Relaxed structures: P-6m2 WC(10-10) on Fm-3m ThP(100)

2 cells of WC(10-10) on 1 of ThP(100), with [1-21-3] along [011]; the film is strained by +3.3% and +0.8% in the plane and −1.3% along its normal. The learned potential PET-MAD placed the film on the substrate, for up to three pairs of terminations. DFT then relaxed up to 6 Å on each side of the interface, with the rest of the substrate held and the rest of the film rigid, and the same atoms of each slab alone.

The interface (10 C, 4 P, 4 Th and 10 W atoms), relaxed in r2SCAN+rVV10:
28
Lattice="4.1397 0 0 0 4.1397 0 0 0 35.84" pbc="T T F"
P 0.01 4.136 6.959
Th 2.078 2.066 7.164
P 2.072 2.07 9.941
Th 0.003 0.001 9.952
Th 2.109 2.081 12.848
P 0.041 0.012 12.945
P 2.145 2.091 15.652
Th 0.041 0.023 16.092
C 0.503 2.049 18.221
C 2.585 4.125 18.229
W 2.623 2.057 18.931
W 0.57 4.128 19.034
C 1.585 1.041 20.649
C 3.631 3.085 20.645
W 3.639 1.037 21.473
W 1.575 3.101 21.476
C 0.54 2.064 23.144
C 2.61 4.134 23.144
W 2.608 2.067 23.968
W 0.538 4.137 23.968
C 1.57 1.03 25.624
C 3.64 3.1 25.624
W 3.642 1.033 26.467
W 1.572 3.103 26.467
C 0.535 2.068 28.169
C 2.605 4.138 28.169
W 2.607 2.069 28.856
W 0.537 4.139 28.856

The strained slab of P-6m2 WC(10-10) alone (10 C and 10 W atoms), relaxed in r2SCAN+rVV10:
20
Lattice="4.1397 0 0 0 4.1397 0 0 0 24" pbc="T T F"
C 2.666 0.014 6.762
C 0.596 2.084 6.762
W 0.595 0.013 7.338
W 2.665 2.083 7.338
C 1.63 1.048 9.042
C 3.7 3.118 9.042
W 3.7 1.048 9.856
W 1.63 3.118 9.856
C 2.666 0.012 11.525
C 0.596 2.082 11.525
W 0.594 0.015 12.349
W 2.664 2.085 12.349
C 1.626 1.048 14.005
C 3.696 3.117 14.005
W 3.698 1.051 14.848
W 1.628 3.121 14.848
C 2.662 0.016 16.55
C 0.592 2.086 16.55
W 0.593 0.017 17.236
W 2.663 2.086 17.236
